Relaxed structures from a DFT study of these cases:
- a Si vacancy with added 2 H near the interface of HfO2/SiO2 on Si0.75Ge0.25(001) strained to Si
- a Si vacancy near the interface of HfO2/SiO2 on Si0.75Ge0.25(001) strained to Si

They can include metastable forms and reference structures, such as a clean host or a free molecule. Learned potentials proposed many of the starting structures, and made any amorphous part.

A periodic cell (Ge22H6Hf33O130Si99), relaxed in r2SCAN:
290
Lattice="10.8885 0 0 0 10.8885 0 1.0626 -0.3853 38.1647" pbc="T T T"
O 2.844 2.769 0.068
O 8.311 8.142 0.117
Si 4.05 3.867 0.211
Si 9.477 9.277 0.189
Si 1.596 1.754 0.319
Si 2.001 7.063 0.284
Si 4.071 9.395 0.267
Si 7.207 6.986 0.393
Si 7.505 1.811 0.475
Si 9.147 3.581 0.474
Ge 2.83 0.062 1.531
Si 0.245 8.145 1.485
Si 8.515 0.06 1.62
Si 5.679 2.782 1.594
Si 3.075 5.511 1.624
Ge 5.59 8.188 1.618
Ge 8.307 5.397 1.724
Ge 0.07 2.762 1.754
Si 4.298 1.383 2.924
Si 9.813 6.799 2.949
Ge 1.564 4.219 2.982
Si 1.519 9.527 2.955
Ge 7.021 9.626 2.953
Si 6.916 4.097 3.12
Si 4.338 6.809 3.095
Si 9.765 1.3 3.159
Ge 2.935 2.742 4.345
Ge 8.407 8.175 4.33
Si 5.616 0.051 4.361
Si 8.347 2.721 4.413
Si 0.211 5.517 4.418
Si 2.911 8.2 4.351
Si 0.254 -0.04 4.451
Si 5.653 5.479 4.501
Si 6.981 1.375 5.744
Si 1.571 6.86 5.749
Si 4.281 9.55 5.741
Si 1.58 1.372 5.78
Si 4.263 4.109 5.772
Si 9.742 4.108 5.754
Si 7.047 6.847 5.798
Si 9.745 9.526 5.766
Si 2.946 0.03 7.131
Ge 8.362 0.012 7.136
Si 0.205 2.74 7.141
Ge 5.617 2.724 7.136
Si 8.432 5.502 7.136
Si 5.656 8.204 7.142
Ge 2.91 5.483 7.157
Ge 11.073 8.155 7.171
Si 4.27 1.349 8.532
Si 9.743 1.381 8.526
Si 1.54 4.103 8.534
Ge 7.029 4.155 8.485
Si 4.322 6.83 8.528
Si 7.007 9.539 8.545
Si 9.729 6.812 8.603
Ge 1.564 9.573 8.55
Si 5.671 0.042 9.901
Si 11.039 0.021 9.937
Ge 8.338 2.729 9.933
Si 2.958 2.773 9.866
Si 5.652 5.463 9.913
Si 8.349 8.198 9.948
Si 11.105 5.444 9.951
Ge 2.972 8.172 9.96
Si 1.584 1.397 11.159
Si 4.481 3.94 11.244
Si 6.798 1.538 11.311
Si 9.708 4.111 11.289
Si 1.608 6.765 11.332
Si 6.987 6.824 11.292
Si 4.389 9.562 11.286
Si 9.633 9.604 11.363
Ge 2.99 0.089 12.54
Ge 11.062 2.655 12.557
Si 3.115 5.383 12.647
Ge 8.375 5.507 12.704
Si 11.089 8.191 12.697
Si 8.174 0.134 12.788
Ge 5.68 8.18 12.757
H 6.261 3.342 13.563
H 5.356 1.888 13.711
Ge 1.613 4.056 13.867
Si 1.649 9.583 13.888
Si 9.736 1.327 14.062
Si 9.768 6.855 14.118
Si 4.241 6.836 14.158
Si 4.222 1.139 14.289
Si 7.145 4.247 14.325
Ge 7.008 9.557 14.349
Si 0.512 0.156 15.304
Si 2.601 2.478 15.283
Si 11.015 5.233 15.253
Si 8.824 3.006 15.399
Si 3.199 8.636 15.367
Si 5.873 5.835 15.512
Si 4.997 10.22 15.542
Si 8.271 7.899 15.648
O 1.461 1.408 15.774
O 9.985 4.082 15.877
O 7.006 6.922 15.969
H 0.912 5.865 16.337
O 3.024 3.319 16.604
O 8.262 2.205 16.713
O 11.174 10.207 16.703
O 2.398 8.532 16.831
O 5.115 5.457 16.907
H 5.247 10.563 16.972
O 8.93 8.128 17.14
Si 1.26 9.336 17.689
O 6.488 3.566 18.018
Si 7.874 2.739 18.19
Si 2.591 3.393 18.159
O 10.04 5.935 18.154
O 1.075 3.998 18.29
Si 5.326 4.662 18.288
Si 9.778 7.519 18.39
O 11.201 8.281 18.466
O 9.222 3.507 18.711
O 2.689 1.912 18.771
O 3.843 4.22 18.809
Si 10.505 4.526 18.835
O 2.001 10.268 18.79
O 7.438 1.531 19.147
O 5.97 5.568 19.465
Si 2.072 0.739 19.675
O 8.97 7.726 19.81
O 0.56 1.233 20.032
O 6.656 10.079 20.142
Si 7.522 0.553 20.419
O 10.723 4.798 20.403
O 9.116 0.253 20.598
O 2.921 0.544 21.033
Si 6.387 5.183 20.983
Si 10.387 1.02 21.207
O 7.826 4.523 21.263
Si 9.182 7.987 21.401
Hf 5.992 8.8 21.47
O 5.279 4.149 21.599
O 6.379 6.658 21.682
O 10.357 8.947 21.746
O 7.069 1.211 21.813
O 3.244 5.747 21.822
O 10.039 2.413 22.042
Hf 9.714 4.46 21.998
O 4.145 8.22 22.043
O 7.844 8.574 22.227
O 2.847 3.127 22.318
Si 3.881 4.354 22.349
O 9.313 6.58 22.259
O 1.544 7.689 22.306
O 11.038 0.272 22.492
Si 3.007 7.175 22.528
O 5.382 10.272 22.736
Hf 3.144 1.019 22.942
O 11.288 4.806 23.312
Hf 0.687 9.224 23.282
O 2.578 9.944 23.45
Hf 7.572 6.631 23.505
Hf 6.573 0.84 23.697
O 4.896 1.947 23.743
O 1.588 1.801 23.89
O 3.831 4.587 24.007
O 6.463 4.998 23.979
Hf 10.431 1.529 24.111
O 8.855 4.857 24.117
O 8.406 1.976 24.16
O 3.338 7.195 24.204
O 5.87 7.605 24.211
Hf 1.84 3.815 24.334
Hf 4.431 9.183 24.286
O 11.458 7.818 24.817
Hf 10.424 6.025 24.895
O 10.627 10.592 24.889
O 8.725 7.447 24.954
O 6.215 10.135 25.05
Hf 5.03 5.909 25.143
O 3.711 0.323 25.215
Hf 7.498 3.596 25.17
O 10.995 3.058 25.415
O 1.373 5.468 25.629
O 6.578 1.66 25.703
Hf 4.536 2.186 25.877
O 2.712 2.998 26.058
O 5.581 3.998 26.088
Hf 2.149 7.305 26.168
O 3.709 8.76 26.189
O 6.694 6.257 26.48
O 3.752 6.011 26.666
O 8.595 9.759 26.683
O 9.784 5.983 26.769
Hf 6.81 -0.258 26.915
Hf 8.29 7.575 26.946
Hf 10.515 10.408 26.944
O 1.449 0.762 27.004
O 1.272 9.107 27.024
O 7.99 3.744 27.062
Hf 3.013 10.461 27.06
O 9.918 1.44 27.189
Hf 0.931 2.701 27.314
O 4.686 0.876 27.507
O 6.487 8.8 27.712
Hf 6.503 4.902 28.048
O 1.938 6.891 28.228
O 9.964 7.932 28.18
O 7.26 1.119 28.347
O 10.383 3.9 28.357
Hf 8.87 2.482 28.532
O 2.234 3.777 28.474
O 4.897 3.654 28.609
Hf 3.371 5.458 28.649
O 8.015 6.158 28.706
Hf 9.947 5.84 28.908
O 5.217 6.373 29.003
O 2.762 9.707 29.021
O 10.612 10.321 29.028
Hf 0.826 8.498 29.132
Hf 5.591 1.867 29.357
O 0.917 1.853 29.5
Hf 5.757 8.313 29.543
O 7.291 3.455 29.557
O 5.403 10.468 29.812
O 3.722 1.492 30.048
O 11.062 6.922 30.269
O 9.271 1.868 30.427
Hf 2.349 2.954 30.353
O 2.897 5.098 30.535
O 7.375 8.189 30.519
Hf 10.892 0.476 30.738
Hf 3.6 10.348 30.673
O 9.528 4.654 30.886
O 4.393 8.454 31.04
O 0.91 9.347 31.04
O 5.842 2.49 31.389
Hf 7.92 3.229 31.547
O 1.939 0.842 31.752
O 1.044 3.673 31.803
Si 10.566 4.489 32.105
Si 7.701 8.389 32.088
O 3.491 3.364 32.223
O 7.063 4.915 32.218
Hf 11.154 7.853 32.292
O 9.871 0.078 32.428
O 2.382 7.197 32.411
O 9.161 7.827 32.356
O 7.451 9.937 32.46
Hf 2.502 5.168 32.61
Si 4.823 2.585 32.663
O 7.794 1.69 32.779
O 11.223 5.797 32.774
O 6.488 7.576 32.903
O 3.203 9.822 32.851
O 4.254 1.101 33.034
Si 8.397 0.23 33.07
Si 2.74 0.46 33.14
O 4.712 5.927 33.088
Hf 4.043 7.935 33.11
O 9.741 3.571 33.201
Si 6.362 5.922 33.235
O 5.433 3.307 33.993
O 11.189 8.709 34.081
O 1.914 0.767 34.457
O 2.426 5.173 34.572
O 7.174 5.824 34.648
O 8.251 0.048 34.694
Si 9.964 3.42 34.863
O 3.404 7.589 34.966
O 11.492 2.871 35.198
O 8.771 2.494 35.402
O 9.627 4.9 35.404
O 9.248 7.457 35.385
O 3.475 2.533 35.469
Si 5.102 2.785 35.52
Si 10.748 8.125 35.51
Si 1.943 1.952 35.574
Si 8.479 6.047 35.602
Si 2.426 6.427 35.591
Si 7.791 1.224 35.7
O 6.178 1.55 35.655
O 11.808 6.959 35.873
O 5.44 3.783 36.767
O 10.809 9.203 36.756
O 1.849 1.264 37.038
O 2.838 5.854 37.06
O 7.867 5.972 37.105
O 8.115 0.762 37.205
H 5.786 9.583 37.226
H 10.711 3.636 37.323
O 4.019 7.911 37.956

A periodic cell (Ge22H6Hf33O130Si99, charge -2), relaxed in r2SCAN:
290
Lattice="10.8885 0 0 0 10.8885 0 1.0626 -0.3853 38.1647" pbc="T T T"
O 2.84 2.769 0.044
O 8.313 8.138 0.099
Si 4.044 3.868 0.221
Si 9.474 9.278 0.203
Si 1.595 1.754 0.328
Si 1.999 7.066 0.3
Si 4.071 9.392 0.283
Si 7.206 6.989 0.406
Si 7.502 1.809 0.49
Si 9.143 3.576 0.484
Ge 2.829 0.061 1.541
Si 0.244 8.146 1.499
Si 8.511 0.056 1.635
Si 5.674 2.78 1.596
Si 3.068 5.51 1.638
Ge 5.59 8.187 1.634
Ge 8.306 5.397 1.732
Ge 0.07 2.762 1.764
Si 4.3 1.384 2.932
Ge 1.562 4.214 3.004
Si 9.812 6.796 2.965
Si 1.521 9.526 2.972
Ge 7.023 9.618 2.977
Si 6.914 4.09 3.123
Si 4.337 6.806 3.111
Si 9.768 1.296 3.173
Si 5.616 0.054 4.374
Ge 2.942 2.739 4.361
Si 8.34 2.715 4.42
Si 0.204 5.513 4.439
Si 2.912 8.202 4.372
Ge 8.408 8.164 4.355
Si 0.26 -0.04 4.471
Si 5.653 5.468 4.509
Si 1.592 1.374 5.802
Si 6.98 1.374 5.765
Si 4.264 4.109 5.795
Si 9.725 4.1 5.772
Si 7.038 6.829 5.816
Si 1.57 6.857 5.767
Si 9.745 9.527 5.785
Si 4.285 9.56 5.76
Si 0.205 2.74 7.144
Si 5.654 8.199 7.142
Ge 8.364 0.009 7.155
Si 2.97 0.052 7.169
Ge 5.618 2.723 7.164
Ge 2.909 5.485 7.177
Si 8.404 5.475 7.171
Ge 11.073 8.155 7.186
Si 9.749 1.39 8.538
Si 1.539 4.088 8.545
Si 4.338 6.828 8.543
Si 4.293 1.366 8.6
Ge 7.009 4.131 8.558
Si 9.72 6.799 8.608
Si 6.994 9.529 8.553
Ge 1.577 9.577 8.557
Si 11.049 0.019 9.934
Si 5.74 0.057 9.939
Si 2.981 2.833 9.907
Si 8.35 8.189 9.95
Ge 8.319 2.659 9.972
Si 5.589 5.439 9.956
Si 11.097 5.441 9.952
Ge 2.975 8.175 9.964
Si 1.593 1.413 11.143
Si 9.696 4.092 11.273
Si 1.563 6.805 11.339
Si 6.969 6.813 11.279
Si 4.405 9.572 11.274
Si 6.824 1.495 11.444
Si 4.438 3.981 11.384
Si 9.666 9.574 11.371
Ge 2.995 0.099 12.524
Ge 11.066 2.656 12.553
Si 3.042 5.469 12.602
Si 8.248 0.064 12.735
Ge 8.364 5.495 12.685
Si 11.085 8.196 12.693
Ge 5.679 8.179 12.753
H 6.248 3.34 13.506
H 5.37 1.886 13.629
Ge 1.615 4.075 13.85
Si 1.658 9.591 13.881
Si 9.742 1.308 14.047
Si 4.219 6.845 14.148
Si 9.758 6.844 14.102
Si 4.24 1.167 14.253
Si 7.124 4.228 14.296
Ge 7.034 9.554 14.329
Si 2.619 2.492 15.25
Si 10.994 5.215 15.233
Si 0.529 0.176 15.291
Si 8.807 2.991 15.366
Si 3.224 8.66 15.356
Si 5.861 5.825 15.482
Si 5.022 10.248 15.508
Si 8.255 7.883 15.625
O 1.486 1.422 15.77
O 9.958 4.072 15.877
O 7 6.897 15.971
H 0.874 5.85 16.33
O 3.039 3.321 16.593
O 8.253 2.2 16.702
O 11.191 10.235 16.71
O 2.422 8.559 16.835
O 5.113 5.447 16.897
H 5.268 10.594 16.941
O 8.92 8.112 17.132
Si 1.27 9.346 17.675
O 6.495 3.568 18.043
Si 2.6 3.386 18.137
Si 7.879 2.733 18.173
O 10.043 5.929 18.168
O 1.082 3.987 18.292
Si 5.323 4.661 18.273
Si 9.783 7.518 18.366
O 11.204 8.283 18.447
O 9.227 3.493 18.714
O 2.697 1.908 18.765
O 3.846 4.211 18.809
Si 10.51 4.514 18.82
O 1.993 10.258 18.815
O 7.448 1.525 19.142
O 5.954 5.572 19.464
Si 2.079 0.741 19.672
O 8.983 7.726 19.804
O 0.572 1.249 20.043
O 6.667 10.073 20.137
Si 7.534 0.548 20.406
O 10.724 4.778 20.399
O 9.129 0.246 20.591
O 2.927 0.557 21.037
Si 6.378 5.178 20.973
Si 10.393 1.02 21.204
O 7.82 4.523 21.264
Si 9.184 7.978 21.391
Hf 5.993 8.791 21.453
O 5.275 4.144 21.603
O 6.369 6.648 21.685
O 7.086 1.201 21.807
O 3.243 5.744 21.833
O 10.351 8.942 21.76
O 10.035 2.408 22.047
Hf 9.712 4.456 21.986
O 4.142 8.218 22.042
O 7.841 8.559 22.217
O 2.838 3.131 22.326
O 9.314 6.573 22.257
O 1.542 7.687 22.31
Si 3.88 4.35 22.356
O 11.037 0.269 22.493
Si 3.006 7.175 22.531
O 5.407 10.251 22.726
Hf 3.144 1.024 22.948
O 11.28 4.802 23.312
Hf 0.686 9.226 23.283
O 2.578 9.944 23.443
Hf 7.567 6.624 23.497
Hf 6.587 0.833 23.689
O 4.915 1.944 23.719
O 1.578 1.801 23.895
O 3.834 4.577 24.017
O 6.453 4.995 23.985
Hf 10.426 1.53 24.108
O 8.845 4.858 24.121
O 8.405 1.98 24.16
O 3.335 7.193 24.206
O 5.868 7.601 24.211
Hf 1.835 3.811 24.336
Hf 4.431 9.187 24.282
O 11.451 7.822 24.818
Hf 10.417 6.027 24.889
O 8.717 7.45 24.947
O 10.627 10.594 24.892
Hf 5.026 5.914 25.148
O 6.204 10.133 25.053
O 3.707 0.327 25.203
Hf 7.486 3.594 25.169
O 10.985 3.06 25.417
O 1.366 5.473 25.625
O 6.57 1.664 25.698
Hf 4.516 2.191 25.844
O 2.692 3.01 26.073
O 5.574 4.007 26.107
Hf 2.141 7.31 26.171
O 3.703 8.757 26.187
O 6.687 6.269 26.482
O 3.744 6.016 26.671
O 8.584 9.771 26.682
O 9.783 5.993 26.766
Hf 6.777 -0.249 26.917
Hf 8.283 7.591 26.939
Hf 10.503 10.411 26.945
O 1.443 0.767 27.013
O 1.266 9.113 27.026
O 7.985 3.753 27.061
Hf 3.017 10.47 27.051
O 9.914 1.445 27.193
Hf 0.927 2.706 27.313
O 4.7 0.893 27.503
O 6.498 8.795 27.717
Hf 6.496 4.912 28.046
O 1.928 6.897 28.23
O 9.96 7.947 28.174
O 7.261 1.128 28.349
O 10.376 3.908 28.357
Hf 8.862 2.49 28.527
O 2.219 3.791 28.482
O 4.877 3.702 28.647
Hf 3.373 5.464 28.655
O 8.012 6.166 28.705
Hf 9.944 5.85 28.898
O 5.212 6.394 29.005
O 2.753 9.715 29.024
O 10.605 10.33 29.033
Hf 0.821 8.507 29.132
Hf 5.579 1.882 29.332
O 0.911 1.863 29.507
Hf 5.756 8.324 29.54
O 7.283 3.465 29.552
O 5.399 10.478 29.805
O 3.714 1.501 30.038
O 11.05 6.933 30.268
O 9.264 1.877 30.426
Hf 2.346 2.965 30.352
O 2.884 5.114 30.541
O 7.371 8.196 30.524
Hf 10.886 0.485 30.737
Hf 3.597 10.358 30.668
O 9.522 4.658 30.888
O 4.391 8.466 31.043
O 0.901 9.354 31.044
O 5.835 2.502 31.382
Hf 7.91 3.236 31.541
O 1.937 0.847 31.75
O 1.039 3.676 31.806
Si 10.559 4.492 32.107
Si 7.697 8.397 32.092
O 3.487 3.372 32.222
O 7.059 4.926 32.217
Hf 11.15 7.861 32.296
O 9.865 0.091 32.429
O 2.376 7.204 32.413
O 9.156 7.835 32.358
O 7.448 9.945 32.461
Hf 2.494 5.174 32.614
Si 4.821 2.594 32.661
O 7.786 1.697 32.773
O 11.218 5.802 32.773
O 6.485 7.585 32.908
O 3.199 9.829 32.851
O 4.251 1.106 33.023
Si 8.391 0.241 33.072
Si 2.737 0.468 33.139
O 4.711 5.936 33.088
Hf 4.038 7.942 33.112
O 9.736 3.577 33.204
Si 6.36 5.93 33.238
O 5.43 3.311 33.992
O 11.18 8.719 34.082
O 1.911 0.773 34.453
O 2.429 5.185 34.573
O 7.173 5.829 34.648
O 8.243 0.057 34.693
Si 9.962 3.425 34.87
O 3.4 7.597 34.965
O 11.492 2.876 35.19
O 8.767 2.497 35.396
O 9.623 4.907 35.403
O 9.244 7.462 35.378
O 3.472 2.537 35.455
Si 5.099 2.793 35.526
Si 10.741 8.133 35.517
Si 1.941 1.954 35.579
Si 8.475 6.054 35.612
Si 2.425 6.435 35.6
Si 7.788 1.229 35.711
O 6.176 1.555 35.651
O 11.802 6.962 35.857
O 5.434 3.791 36.767
O 10.809 9.205 36.76
O 1.849 1.264 37.035
O 2.831 5.864 37.064
O 7.861 5.979 37.108
O 8.119 0.764 37.206
H 5.784 9.576 37.234
H 10.698 3.615 37.323
O 4.024 7.906 37.956

A periodic cell (Ge22H6Hf33O130Si99, charge -2), relaxed in r2SCAN:
290
Lattice="10.8885 0 0 0 10.8885 0 1.0626 -0.3853 38.1647" pbc="T T T"
O 2.838 2.774 0.039
O 8.311 8.138 0.092
Si 4.042 3.871 0.224
Si 9.472 9.279 0.205
Si 1.596 1.755 0.333
Si 1.998 7.069 0.304
Si 4.071 9.393 0.285
Si 7.205 6.989 0.408
Si 7.499 1.809 0.494
Si 9.141 3.576 0.488
Ge 2.831 0.064 1.545
Si 0.242 8.15 1.502
Si 8.509 0.057 1.64
Si 5.671 2.785 1.598
Si 3.065 5.513 1.643
Ge 5.59 8.188 1.637
Ge 8.307 5.399 1.735
Ge 0.071 2.764 1.767
Si 4.298 1.391 2.94
Ge 1.559 4.218 3.011
Si 9.811 6.8 2.969
Si 1.521 9.53 2.975
Ge 7.021 9.62 2.982
Si 6.91 4.095 3.126
Si 4.334 6.811 3.116
Si 9.767 1.3 3.176
Si 5.616 0.058 4.378
Ge 2.941 2.746 4.369
Si 8.339 2.721 4.423
Si 0.202 5.52 4.446
Si 2.911 8.209 4.377
Ge 8.406 8.166 4.361
Si 0.26 -0.036 4.474
Si 5.648 5.47 4.514
Si 1.589 1.379 5.807
Si 6.983 1.377 5.768
Si 4.262 4.114 5.806
Si 9.719 4.106 5.777
Si 7.038 6.828 5.821
Si 1.572 6.861 5.773
Si 9.75 9.527 5.786
Si 4.284 9.57 5.768
Si 0.209 2.754 7.145
Si 5.648 8.194 7.144
Ge 8.371 0.012 7.154
Si 2.968 0.062 7.18
Ge 5.622 2.725 7.166
Ge 2.907 5.491 7.189
Si 8.399 5.478 7.184
Ge 11.074 8.157 7.192
Si 9.768 1.389 8.533
Si 7.012 9.508 8.538
Si 4.281 1.397 8.611
Si 1.535 4.097 8.559
Ge 6.985 4.145 8.573
Si 4.337 6.833 8.56
Si 9.721 6.803 8.616
Ge 1.578 9.581 8.564
Si 5.696 -0.005 9.889
Si 11.067 0.03 9.946
Ge 8.383 2.713 9.941
Si 2.99 2.877 9.936
Si 5.574 5.449 9.989
Si 11.096 5.453 9.969
Ge 2.965 8.177 9.977
Si 8.355 8.182 9.965
Si 1.61 1.434 11.149
Si 7.054 1.269 11.306
Si 9.699 4.125 11.315
Si 6.986 6.8 11.297
Si 4.397 9.561 11.299
Si 1.556 6.817 11.362
Si 9.7 9.557 11.371
Si 4.418 4.026 11.453
H 6.143 2.18 12.03
Ge 3.04 0.152 12.536
Ge 11.07 2.661 12.562
Si 3.02 5.508 12.641
Ge 8.29 5.433 12.748
Si 11.098 8.206 12.716
Si 8.337 -0.005 12.817
Ge 5.682 8.162 12.762
H 5.425 2.181 13.883
Ge 1.597 4.088 13.876
Si 1.679 9.631 13.876
Si 9.737 1.37 14.093
Si 6.898 4.01 14.101
Si 9.734 6.845 14.08
Si 4.287 1.253 14.25
Si 4.25 6.835 14.189
Ge 7.02 9.526 14.352
Si 10.949 5.225 15.234
Si 0.527 0.201 15.293
Si 2.615 2.495 15.258
Si 8.682 3.095 15.311
Si 3.245 8.683 15.346
Si 5.936 5.709 15.425
Si 5.023 10.302 15.498
Si 8.246 7.847 15.624
O 1.489 1.43 15.805
O 9.894 4.105 15.876
O 7.018 6.834 15.962
H 0.836 5.858 16.33
O 3.044 3.328 16.6
O 8.15 2.284 16.66
O 11.18 10.233 16.698
O 2.431 8.573 16.825
O 5.184 5.335 16.857
H 5.288 10.628 16.933
O 8.902 8.108 17.138
Si 1.266 9.346 17.653
Si 2.59 3.406 18.132
Si 7.866 2.717 18.17
O 6.449 3.497 18.24
O 10.027 5.93 18.185
O 1.065 3.987 18.279
Si 5.313 4.648 18.283
Si 9.779 7.522 18.36
O 11.204 8.283 18.436
O 9.216 3.479 18.715
O 2.688 1.933 18.783
O 3.815 4.253 18.816
Si 10.493 4.504 18.803
O 1.985 10.265 18.799
O 7.55 1.43 19.087
O 5.925 5.612 19.458
Si 2.061 0.746 19.648
O 8.995 7.739 19.814
O 11.435 1.238 20.026
O 6.671 10.052 20.142
Si 7.543 0.527 20.398
O 10.719 4.757 20.391
O 9.12 0.206 20.683
Si 6.367 5.179 20.949
O 2.904 0.553 21.022
Si 10.401 1.007 21.213
O 7.812 4.532 21.259
Si 9.183 7.975 21.399
Hf 5.993 8.769 21.441
O 5.27 4.141 21.59
O 6.357 6.638 21.692
O 7.043 1.22 21.771
O 3.234 5.743 21.83
O 10.335 8.944 21.806
Hf 9.706 4.449 21.967
O 10.041 2.397 22.058
O 4.143 8.215 22.07
O 7.831 8.542 22.224
O 2.827 3.131 22.317
Si 3.874 4.346 22.339
O 9.317 6.565 22.262
O 1.541 7.688 22.317
O 11.092 0.277 22.493
Si 3.002 7.169 22.537
O 5.409 10.241 22.718
Hf 3.12 1.018 22.917
O 11.274 4.797 23.31
Hf 0.692 9.227 23.296
Hf 7.564 6.605 23.488
O 2.59 9.942 23.452
Hf 6.57 0.836 23.655
O 4.884 1.926 23.715
O 1.589 1.806 23.909
O 3.832 4.57 24.005
O 6.451 4.976 23.987
Hf 10.432 1.533 24.101
O 8.843 4.848 24.125
O 8.402 1.964 24.152
O 3.33 7.18 24.213
O 5.867 7.583 24.223
Hf 1.834 3.817 24.329
Hf 4.441 9.173 24.273
O 11.45 7.819 24.829
Hf 10.415 6.023 24.881
O 8.712 7.438 24.945
O 10.626 10.596 24.889
O 6.213 10.133 25.036
Hf 5.024 5.898 25.146
O 3.71 0.317 25.226
Hf 7.492 3.584 25.168
O 10.985 3.055 25.418
O 1.363 5.468 25.624
O 6.564 1.657 25.681
Hf 4.521 2.178 25.849
O 2.703 3.004 26.064
O 5.575 3.991 26.106
Hf 2.145 7.303 26.168
O 3.705 8.754 26.184
O 6.686 6.257 26.487
O 3.744 6.003 26.67
O 8.594 9.758 26.675
O 9.779 5.985 26.763
Hf 6.806 -0.251 26.894
Hf 8.285 7.573 26.934
Hf 10.513 10.406 26.942
O 1.448 0.761 27.01
O 1.272 9.109 27.028
O 7.985 3.742 27.062
Hf 3.018 10.46 27.057
O 9.916 1.437 27.194
Hf 0.931 2.701 27.31
O 4.687 0.894 27.508
O 6.483 8.811 27.708
Hf 6.498 4.902 28.049
O 1.935 6.893 28.23
O 9.963 7.936 28.173
O 7.256 1.124 28.337
O 10.379 3.901 28.354
Hf 8.866 2.483 28.53
O 2.224 3.784 28.478
O 4.885 3.682 28.641
Hf 3.374 5.459 28.656
O 8.014 6.157 28.706
Hf 9.947 5.843 28.9
O 5.214 6.389 29.004
O 2.762 9.707 29.028
O 10.608 10.322 29.029
Hf 0.823 8.499 29.133
Hf 5.584 1.871 29.347
O 0.912 1.856 29.504
Hf 5.753 8.325 29.537
O 7.288 3.455 29.555
O 5.402 10.483 29.817
O 3.714 1.498 30.043
O 11.056 6.923 30.265
O 9.266 1.867 30.425
Hf 2.345 2.96 30.354
O 2.886 5.104 30.54
O 7.371 8.197 30.515
Hf 10.888 0.477 30.738
Hf 3.598 10.356 30.676
O 9.526 4.652 30.885
O 4.395 8.464 31.041
O 0.901 9.348 31.043
O 5.836 2.495 31.386
Hf 7.914 3.231 31.547
O 1.934 0.841 31.751
O 1.039 3.671 31.807
Si 10.56 4.488 32.107
Si 7.698 8.39 32.085
O 3.488 3.366 32.222
O 7.059 4.919 32.215
O 9.158 7.826 32.345
Hf 11.152 7.855 32.301
O 9.866 0.084 32.429
O 2.378 7.198 32.41
O 7.451 9.938 32.459
Hf 2.497 5.168 32.619
Si 4.82 2.587 32.665
O 7.787 1.689 32.77
O 11.22 5.798 32.772
O 6.487 7.577 32.899
O 3.195 9.822 32.851
O 4.249 1.098 33.019
Si 8.393 0.233 33.075
Si 2.734 0.462 33.142
O 4.711 5.93 33.087
Hf 4.039 7.936 33.114
O 9.733 3.573 33.201
Si 6.362 5.924 33.238
O 5.43 3.305 33.993
O 11.176 8.717 34.08
O 1.908 0.768 34.456
O 2.431 5.183 34.574
O 7.173 5.826 34.646
O 8.242 0.052 34.694
Si 9.96 3.422 34.87
O 3.4 7.594 34.962
O 11.491 2.872 35.185
O 3.47 2.533 35.449
O 8.763 2.494 35.39
O 9.622 4.905 35.398
O 9.242 7.459 35.372
Si 5.098 2.789 35.529
Si 10.739 8.132 35.518
Si 1.94 1.951 35.582
Si 8.474 6.052 35.614
Si 2.424 6.433 35.603
Si 7.787 1.226 35.714
O 6.174 1.551 35.65
O 11.8 6.96 35.85
O 5.434 3.79 36.766
O 10.808 9.204 36.758
O 1.848 1.264 37.037
O 2.829 5.866 37.066
O 7.861 5.978 37.108
O 8.121 0.764 37.207
H 5.782 9.575 37.235
H 10.687 3.61 37.321
O 4.022 7.909 37.955
